Relaxed structures: Ru(0001) on VN(001) (rock salt structure)

The metal film is strained to fit the substrate, and the learned potential PET-MAD placed it. DFT then relaxed the substrate's upper half and the film's two nearest planes, with the rest of the film rigid.

The substrate's slab alone (44 N and 44 V atoms), relaxed in r2SCAN+rVV10:
88
Lattice="2.894 8.682 0 -8.682 5.788 0 0 0 26.2199" pbc="T T F"
N -2.883 2.893 5.5
N 0.011 2.893 5.5
N -8.671 5.787 5.5
N -5.777 5.787 5.5
N -2.883 5.787 5.5
N 0.011 5.787 5.5
N -5.777 8.681 5.5
N -2.883 8.681 5.5
N 0.011 8.681 5.5
N -5.777 11.575 5.5
N -2.883 11.575 5.5
V -1.433 1.445 5.735
V -4.327 4.339 5.735
V -1.433 4.339 5.735
V -7.221 7.233 5.735
V -4.327 7.233 5.735
V -1.433 7.233 5.735
V 1.461 7.233 5.735
V -7.221 10.127 5.735
V -4.327 10.127 5.735
V -1.433 10.127 5.735
V -4.327 13.021 5.735
V 0 0 7.63
N -1.447 1.447 7.63
V -2.894 2.894 7.63
V 0 2.894 7.63
N -4.341 4.341 7.63
N -1.447 4.341 7.63
N 1.447 4.341 7.63
V -5.788 5.788 7.63
V -2.894 5.788 7.63
V 0 5.788 7.63
N -7.235 7.235 7.63
N -4.341 7.235 7.63
N -1.447 7.235 7.63
N 1.447 7.235 7.63
V -5.788 8.682 7.63
V -2.894 8.682 7.63
V 0 8.682 7.63
N -4.341 10.129 7.63
N -1.447 10.129 7.63
V -5.788 11.576 7.63
V -2.894 11.576 7.63
N -4.341 13.023 7.63
N -2.796 2.9 9.694
N 0.009 2.907 9.721
N 0.036 5.706 9.689
N -5.739 5.796 9.708
N -2.932 5.819 9.709
N -5.87 8.6 9.678
N 2.835 8.578 9.676
N -2.801 8.706 9.701
N -0.025 8.73 9.704
N -5.777 11.571 9.722
N -2.982 11.569 9.699
V -1.351 1.404 9.782
V -4.331 4.237 9.802
V -1.468 4.424 9.832
V -7.333 7.114 9.824
V -1.361 7.187 9.807
V 1.33 7.196 9.801
V -4.327 7.381 9.769
V -4.394 10.009 9.806
V -7.151 10.083 9.83
V -1.436 10.291 9.801
V -4.322 13.095 9.802
V -2.934 2.915 11.617
V 0.077 2.883 11.638
V -8.621 5.846 11.609
V -5.862 5.807 11.62
V -2.82 5.752 11.621
V -0.065 5.802 11.627
V -0.026 8.596 11.618
V -2.918 8.733 11.614
V -5.765 8.754 11.613
V -5.761 11.547 11.634
V -2.831 11.602 11.62
N -1.439 1.435 11.813
N 1.454 7.231 11.829
N -4.332 7.25 11.787
N -1.423 4.294 11.895
N -4.337 4.389 11.875
N 1.448 4.377 11.901
N -1.482 7.239 11.905
N -7.197 7.268 11.913
N -1.422 10.131 11.864
N -4.313 10.155 11.896
N -4.341 13.02 11.875

The substrate's slab alone (44 N and 44 V atoms), relaxed in r2SCAN+rVV10:
88
Lattice="2.894 8.682 0 -8.682 5.788 0 0 0 26.2199" pbc="T T F"
N -2.883 2.893 5.5
N 0.011 2.893 5.5
N -8.671 5.787 5.5
N -5.777 5.787 5.5
N -2.883 5.787 5.5
N 0.011 5.787 5.5
N -5.777 8.681 5.5
N -2.883 8.681 5.5
N 0.011 8.681 5.5
N -5.777 11.575 5.5
N -2.883 11.575 5.5
V -1.433 1.445 5.735
V -4.327 4.339 5.735
V -1.433 4.339 5.735
V -7.221 7.233 5.735
V -4.327 7.233 5.735
V -1.433 7.233 5.735
V 1.461 7.233 5.735
V -7.221 10.127 5.735
V -4.327 10.127 5.735
V -1.433 10.127 5.735
V -4.327 13.021 5.735
V 0 0 7.63
N -1.447 1.447 7.63
V -2.894 2.894 7.63
V 0 2.894 7.63
N -4.341 4.341 7.63
N -1.447 4.341 7.63
N 1.447 4.341 7.63
V -5.788 5.788 7.63
V -2.894 5.788 7.63
V 0 5.788 7.63
N -7.235 7.235 7.63
N -4.341 7.235 7.63
N -1.447 7.235 7.63
N 1.447 7.235 7.63
V -5.788 8.682 7.63
V -2.894 8.682 7.63
V 0 8.682 7.63
N -4.341 10.129 7.63
N -1.447 10.129 7.63
V -5.788 11.576 7.63
V -2.894 11.576 7.63
N -4.341 13.023 7.63
N -2.873 2.895 9.705
N 0.021 2.894 9.705
N -8.662 5.789 9.705
N -5.767 5.788 9.705
N -2.873 5.788 9.705
N 0.021 5.788 9.705
N -5.767 8.682 9.705
N -2.873 8.683 9.705
N 0.02 8.683 9.705
N -5.768 11.577 9.705
N -2.874 11.577 9.705
V -1.423 1.448 9.799
V -4.316 4.342 9.799
V -1.422 4.341 9.799
V -7.21 7.235 9.799
V -4.316 7.235 9.799
V -1.422 7.236 9.8
V 1.471 7.236 9.8
V -7.21 10.129 9.799
V -4.317 10.13 9.8
V -1.423 10.13 9.799
V -4.317 13.024 9.799
V -2.905 2.891 11.625
V -0.011 2.891 11.625
V -5.799 5.785 11.625
V -2.906 5.785 11.625
V -0.012 5.785 11.625
V -5.8 8.679 11.625
V -2.905 8.68 11.625
V -0.011 8.678 11.625
V 2.883 8.679 11.625
V -5.799 11.573 11.625
V -2.905 11.572 11.625
N -1.45 1.444 11.87
N -4.344 4.338 11.871
N -1.45 4.338 11.871
N 1.444 4.338 11.871
N -7.238 7.232 11.871
N -4.344 7.232 11.871
N -1.45 7.232 11.871
N 1.444 7.232 11.871
N -4.344 10.126 11.871
N -1.45 10.126 11.871
N -4.344 13.02 11.87

The strained film alone (64 Ru atoms), relaxed in r2SCAN+rVV10:
64
Lattice="2.894 8.682 0 -8.682 5.788 0 0 0 26.2199" pbc="T T F"
Ru -1.528 3.352 14.003
Ru 0.824 4.437 14.003
Ru -3.698 4.799 14.003
Ru -1.347 5.884 14.003
Ru -5.869 6.246 14.003
Ru 1.005 6.97 14.003
Ru -3.517 7.331 14.003
Ru -8.039 7.693 14.003
Ru -1.166 8.417 14.003
Ru -5.688 8.778 14.003
Ru 1.185 9.502 14.003
Ru -3.337 9.864 14.003
Ru -0.985 10.949 14.003
Ru -5.507 11.311 14.003
Ru -3.156 12.396 14.003
Ru -5.326 13.843 14.003
Ru -0.218 0.695 16.123
Ru -2.389 2.142 16.123
Ru -0.037 3.228 16.123
Ru -4.559 3.589 16.123
Ru -2.208 4.675 16.123
Ru -6.73 5.036 16.123
Ru 0.143 5.76 16.123
Ru -4.378 6.122 16.123
Ru -2.027 7.207 16.123
Ru -6.549 7.569 16.123
Ru 0.324 8.292 16.123
Ru -4.198 8.654 16.123
Ru -1.846 9.739 16.123
Ru -6.368 10.101 16.123
Ru -4.017 11.186 16.123
Ru -6.187 12.633 16.123
Ru -1.524 3.354 18.301
Ru 0.828 4.439 18.301
Ru -3.694 4.801 18.301
Ru -1.343 5.886 18.301
Ru -5.865 6.248 18.301
Ru 1.008 6.971 18.301
Ru -3.514 7.333 18.301
Ru -8.035 7.695 18.301
Ru -1.162 8.418 18.301
Ru -5.684 8.78 18.301
Ru 1.189 9.503 18.301
Ru -3.333 9.865 18.301
Ru -0.981 10.95 18.301
Ru -5.503 11.312 18.301
Ru -3.152 12.397 18.301
Ru -5.322 13.844 18.301
Ru -0.198 0.701 20.429
Ru -2.368 2.148 20.429
Ru -0.017 3.233 20.429
Ru -4.539 3.595 20.429
Ru -2.187 4.68 20.429
Ru -6.709 5.042 20.429
Ru 0.164 5.765 20.429
Ru -4.358 6.127 20.429
Ru -2.006 7.212 20.429
Ru -6.528 7.574 20.429
Ru 0.345 8.297 20.429
Ru -4.177 8.659 20.429
Ru -1.825 9.744 20.429
Ru -6.347 10.106 20.429
Ru -3.996 11.191 20.429
Ru -6.166 12.638 20.429
